Relaxed surfaces of Si2Al15Ga16As31 (R3m)

Miller indices refer to the conventional cell with roughly a = 8.0 Å, c = 78.1 Å. A slab's termination, or an adsorbate's site, needn't be the most stable one. Unless it was free, the lattice is the bulk crystal's, which may come from another functional.

A (11-23) slab (45 Al, 93 As, 48 Ga and 6 Si atoms), relaxed in r2SCAN with the first 72 atoms held:
192
Lattice="13.896 0 0 -2.316 26.4898 0 0 0 25.8297" pbc="T T F"
As 1.158 8.591 10.808
As 8.106 8.591 10.809
As 6.969 21.803 10.803
As 0 21.875 10.815
Ga 3.474 9.42 10.935
Ga 10.422 9.42 10.936
Ga 2.354 22.584 10.923
Ga 9.264 22.625 10.929
As 3.474 11.832 11.305
As 10.422 11.832 11.305
As 2.361 25.081 11.306
As 9.264 25.075 11.305
Al 5.793 12.643 11.434
Al 12.741 12.644 11.424
Si 4.632 25.896 11.43
Al 11.545 25.909 11.432
As 0.011 1.828 11.802
As 6.948 1.772 11.793
As -1.165 15.051 11.81
As 5.783 15.055 11.787
Ga 9.284 2.633 11.925
Ga 2.316 2.672 11.931
Ga 1.148 15.876 11.907
Ga 8.096 15.871 11.941
As 9.253 5.047 12.295
As 2.316 5.075 12.299
As 1.162 18.311 12.304
As 8.11 18.313 12.291
Al 4.632 5.877 12.422
Al 11.58 5.853 12.418
Al 3.498 19.027 12.365
Al 10.446 19.015 12.447
As 4.633 8.287 12.791
As 11.58 8.275 12.789
As 3.464 21.497 12.804
As 10.412 21.502 12.768
Ga 0 9.117 12.918
Ga 6.948 9.113 12.918
Ga -1.177 22.275 12.938
Ga 5.771 22.286 12.873
As 5.767 24.784 13.25
As 0 11.529 13.288
As 6.948 11.516 13.286
As -1.181 24.772 13.327
Al 9.258 12.34 13.412
Al 2.316 12.35 13.414
Al 1.175 25.6 13.445
Al 8.123 25.609 13.385
As 3.468 1.526 13.775
As 10.417 1.523 13.794
As 9.278 14.749 13.781
As 2.316 14.776 13.785
Ga 5.78 2.327 13.925
Ga 12.728 2.332 13.89
Ga 4.652 15.57 13.907
Ga 11.58 15.655 13.92
As 5.796 4.745 14.268
As 12.744 4.742 14.287
As 4.624 18.008 14.28
Si 11.58 17.999 14.279
Al 1.158 5.573 14.405
Al 8.106 5.573 14.404
Al -0.048 18.717 14.389
Al 6.948 18.759 14.395
As 1.158 7.984 14.774
As 8.106 7.984 14.773
As 0.021 21.196 14.769
As 6.948 21.268 14.78
Ga 3.474 8.813 14.901
Ga 10.422 8.813 14.9
Ga 2.316 22.017 14.894
Ga 9.302 21.977 14.888
As 2.153 25.761 7.068
As 3.252 12.489 7.172
As 10.19 12.5 7.172
As 9.238 26.003 7.211
As 6.838 2.57 7.622
As 5.617 15.746 7.605
As -1.343 15.769 7.621
As -0.051 2.452 7.682
Ga 2.726 10.178 7.796
Ga 9.669 10.186 7.803
Al 6.409 0.195 7.907
Al 5.388 13.372 7.93
Al 12.324 13.374 7.935
Si 13.468 0.188 8.067
As 2.163 5.73 8.104
As 9.105 5.774 8.103
As 0.956 19.021 8.118
As 7.972 18.982 8.094
Ga 8.941 3.382 8.445
Ga 0.783 16.624 8.43
Ga 7.732 16.595 8.407
Ga 2.075 3.337 8.472
As 3.2 22.209 8.627
As 10.154 22.202 8.638
As 4.713 8.908 8.705
As 11.664 8.926 8.703
Ga 0.291 9.753 8.821
Ga 7.23 9.758 8.829
Al 4.285 6.52 8.894
Al 11.219 6.55 8.896
Al 3.128 19.761 8.935
Al 10.07 19.774 8.933
Al 1.316 26.135 9.214
As -0.017 12.139 9.317
As 6.937 12.147 9.329
As -1.149 25.397 9.322
Al 2.301 12.973 9.384
Al 9.255 12.981 9.392
Ga 5.316 22.933 9.427
Ga -1.624 22.978 9.372
As 5.731 25.397 9.36
Al 8.185 26.133 9.376
As 10.425 2.075 9.84
Ga 5.811 2.902 9.826
As 2.331 15.367 9.816
As 9.274 15.379 9.839
As 3.512 2.041 9.884
Ga 12.739 2.903 9.887
Ga 4.649 16.237 9.868
Ga 11.614 16.151 9.881
As 5.828 5.329 10.325
As 12.774 5.342 10.298
Si 4.671 18.571 10.287
As 11.617 18.578 10.318
Al 6.946 19.345 10.332
Al 1.22 6.17 10.357
Al 8.161 6.17 10.357
Al 0.039 19.393 10.363
As 3.505 11.247 15.286
As 10.453 11.236 15.287
As 2.354 24.473 15.298
As 9.369 24.461 15.276
Si 11.653 25.224 15.438
Al 12.815 11.944 15.492
Al 5.846 12.011 15.501
Al 4.673 25.273 15.462
As 0.053 1.122 15.74
As -1.137 14.407 15.725
As 6.978 1.225 15.774
Ga 2.397 1.933 15.95
As 5.729 14.516 15.888
Ga 1.169 15.233 15.942
Ga 8.091 15.272 15.949
Ga 9.3 1.984 15.951
As 2.404 4.343 16.153
As 9.369 4.396 16.164
As 1.2 17.698 16.247
Al 3.571 18.54 16.31
Al 11.631 5.298 16.432
Al 4.639 5.37 16.425
As 8.034 17.754 16.369
Al 10.471 18.389 16.406
As 10.692 20.915 16.69
As 3.571 20.991 16.729
As 11.359 7.69 16.914
Ga 5.874 21.936 16.894
As 4.179 7.718 17.034
Ga 0.372 8.671 17.008
Ga 7.727 8.844 17.013
Al 1.987 12.044 17.009
Al 8.964 12.099 17.002
Ga -0.749 21.861 17.008
Al 0.93 25.446 16.988
Al 7.87 25.382 16.987
Ga 11.266 15.236 17.422
As -1.23 24.319 17.398
As 5.759 24.319 17.435
Ga 12.501 2.089 17.477
Ga 5.594 2.235 17.504
As -0.111 10.987 17.544
As 6.876 11.02 17.549
Ga 4.109 15.439 17.581
Al 1.012 5.338 17.819
Al 8.032 5.468 17.828
Al -0.437 18.391 17.901
As 3.461 1.121 18.031
As 10.368 1.068 17.998
As 2.077 14.239 18.019
As 9.13 14.284 17.979
Al 6.409 18.62 17.999
Ga 8.863 20.916 18.098
As 12.765 4.305 18.412
As 5.848 4.472 18.427
As 2.042 7.482 18.441
As 9.283 7.571 18.468
As 11.377 17.394 18.499
Si 4.239 17.712 18.525
Ga 2.426 19.696 18.498
As 0.129 20.487 18.987
As 6.775 20.825 19.024
